Relaxed point defects in Lu2TiO5 (Cmcm)

Each is one defect in a periodic cell, named by the atoms that it adds and removes. Nearby atoms may have rearranged, and its site needn't be the most stable one. Unless it was free, the lattice is the bulk crystal's, which may come from another functional.

Ni in place of one Lu atom (Lu19NiO50Ti10, charge -1, atomic moments summing to 2 μB), loosely relaxed in r2SCAN:
80
Lattice="0 0 -10.3109 0 10.7551 0 10.0008 5.3776 0" pbc="T T T"
Lu 1.993 6.931 -9.599
Lu 6.07 6.899 -9.6
Lu 3.924 12.28 -9.601
Lu 7.997 12.301 -9.603
Ni 9.995 6.888 -9.492
O 1.889 2.222 -9.39
O 4.027 7.588 -9.386
O 8.111 7.59 -9.406
O 5.973 12.959 -9.39
O 9.997 13.07 -9.388
O 5.952 4.823 -9.055
O 3.971 10.201 -9.056
O 1.9 4.846 -9.044
O 8.012 10.214 -9.044
O 9.933 15.698 -8.985
O 3.997 2.911 -7.759
Ti 1.844 3.482 -7.752
Ti 5.896 3.496 -7.751
O 6.059 8.279 -7.76
Ti 7.984 8.856 -7.751
Ti 9.886 14.332 -7.753
O 2.037 8.327 -7.744
O 9.988 8.307 -7.704
Ti 3.924 8.871 -7.748
O 7.988 13.705 -7.743
O 1.937 4.825 -6.421
O 5.938 4.819 -6.431
O 3.993 10.197 -6.429
O 8 10.193 -6.417
O 9.955 15.579 -6.375
O 1.995 2.22 -6.111
O 4.005 7.6 -6.103
O 8.003 7.594 -6.078
O 5.995 12.973 -6.105
O 9.994 12.984 -6.113
Lu 1.987 6.905 -5.878
Lu 6.004 6.894 -5.88
Lu 3.991 12.273 -5.882
Lu 8.001 12.271 -5.876
Lu 9.996 6.889 -5.849
Lu 1.995 3.843 -4.454
Lu 6.001 3.83 -4.452
Lu 4.006 9.207 -4.45
Lu 8.026 9.21 -4.44
Lu 9.995 14.585 -4.429
O 0.014 3.113 -4.245
O 3.999 3.127 -4.243
O 1.997 8.512 -4.238
O 6.005 8.505 -4.224
O 7.994 13.878 -4.231
O 2.019 5.919 -3.891
O 6.034 5.9 -3.907
O 4.038 11.281 -3.904
O 8.054 11.292 -3.889
O 0.036 0.503 -3.824
O 2.048 2.386 -2.589
Ti 2.082 7.25 -2.57
Ti 6.137 7.222 -2.581
O 3.954 7.834 -2.575
O 7.962 7.768 -2.594
Ti 4.048 12.603 -2.579
Ti 8.084 12.621 -2.566
O 5.985 13.208 -2.576
O 9.978 13.22 -2.551
Ti 0.129 1.877 -2.525
O 0.014 3.418 -1.289
O 6.048 5.897 -1.267
O 4.033 11.277 -1.269
O 7.981 11.307 -1.252
O 2.092 5.937 -1.25
O 0.052 0.732 -1.09
O 3.981 3.123 -0.925
O 6.024 8.498 -0.94
O 1.98 8.561 -0.921
O 8.013 13.933 -0.923
Lu 1.98 3.843 -0.689
Lu 5.988 3.825 -0.715
Lu 4.022 9.201 -0.716
Lu 8.044 9.201 -0.696
Lu 9.995 14.736 -0.67
